Relaxed crystal structures

ThSiS4 (I41/amd), relaxed in r2SCAN:
{"group": "I4_1/amd", "origin": 2, "cell": {"a": 8.905, "c": 7.527}, "sites": [["Th", "4a", 0, 0.75, 0.125], ["Si", "4b", 0, 0.25, 0.375], ["S", "16h", 0, 0.0704, 0.1911]]}

ThSiS4 (I-42d), relaxed in r2SCAN:
{"group": "I-42d", "cell": {"a": 8.793, "c": 7.464}, "sites": [["Th", "4a", 0, 0, 0], ["Si", "4b", 0, 0, 0.5], ["S", "16e", 0.0489, 0.1775, 0.3169]]}

ThSiS4 (I41/a), relaxed in PBEsol:
{"group": "I4_1/a", "origin": 2, "cell": {"a": 6.094, "c": 13.683}, "sites": [["Th", "4b", 0, 0.25, 0.625], ["Si", "4a", 0, 0.25, 0.125], ["S", "16f", 0.1608, 0.0009, 0.2095]]}

ThSiS4 (I41/acd), relaxed in r2SCAN:
{"group": "I4_1/acd", "origin": 2, "cell": {"a": 11.034, "c": 19.189}, "sites": [["Th", "8a", 0, 0.25, 0.375], ["Th", "8b", 0, 0.25, 0.125], ["Si", "16e", 0.9641, 0, 0.25], ["S", "32g", 0.0672, 0.005, 0.3423], ["S", "32g", 0.8668, 0.1649, 0.2462]]}

ThSiS4 (P21/c), relaxed in PBEsol:
{"group": "P2_1/n", "cell": {"a": 8.344, "b": 8.498, "c": 7.729, "beta": 105.74}, "sites": [["Th", "4e", 0.2914, 0.1556, 0.1031], ["Si", "4e", 0.3095, 0.1649, 0.6121], ["S", "4e", 0.2474, 0.991, 0.4083], ["S", "4e", 0.4008, 0.3453, 0.4744], ["S", "4e", 0.4929, 0.1159, 0.8531], ["S", "4e", 0.1202, 0.2137, 0.7391]]}

ThSiS4 (I-42d), relaxed in PBEsol:
{"group": "I-42d", "cell": {"a": 8.671, "c": 7.396}, "sites": [["Th", "4a", 0, 0, 0], ["Si", "4b", 0, 0, 0.5], ["S", "16e", 0.0565, 0.1785, 0.315]]}

ThSiSeS3 (C2), relaxed in r2SCAN:
{"group": "I2", "cell": {"a": 9.009, "b": 8.806, "c": 7.556, "beta": 89.07}, "sites": [["Th", "4c", 0.7427, 0, 0.6266], ["Si", "4c", 0.7452, -0.0021, 0.1197], ["Se", "4c", 0.931, 0.9433, 0.3053], ["S", "4c", 0.5742, 0.0429, 0.31], ["S", "4c", 0.7926, 0.1757, 0.9383], ["S", "4c", 0.6951, 0.8209, 0.94]]}

HfSiS4 (C2/m), relaxed in r2SCAN:
{"group": "C2/m", "cell": {"a": 11.381, "b": 7.599, "c": 6.644, "beta": 91.27}, "sites": [["Hf", "4g", 0, 0.2521, 0], ["Si", "4i", 0.3005, 0, 0.1664], ["S", "4i", 0.1093, 0, 0.1915], ["S", "4i", 0.3634, 0, 0.8625], ["S", "8j", 0.3691, 0.2302, 0.2955]]}

SiS2 (P42/nmc), relaxed in PBEsol:
{"group": "P4_2/nmc", "origin": 1, "cell": {"a": 3.348, "c": 11.394}, "sites": [["Si", "2a", 0, 0, 0], ["S", "4d", 0, 0.5, 0.1188]]}

SnSiS4 (I-4), relaxed in r2SCAN:
{"group": "I-4", "cell": {"a": 5.762, "c": 9.225}, "sites": [["Sn", "2a", 0, 0, 0], ["Si", "2c", 0, 0.5, 0.25], ["S", "8g", 0.2303, 0.2811, 0.1323]]}
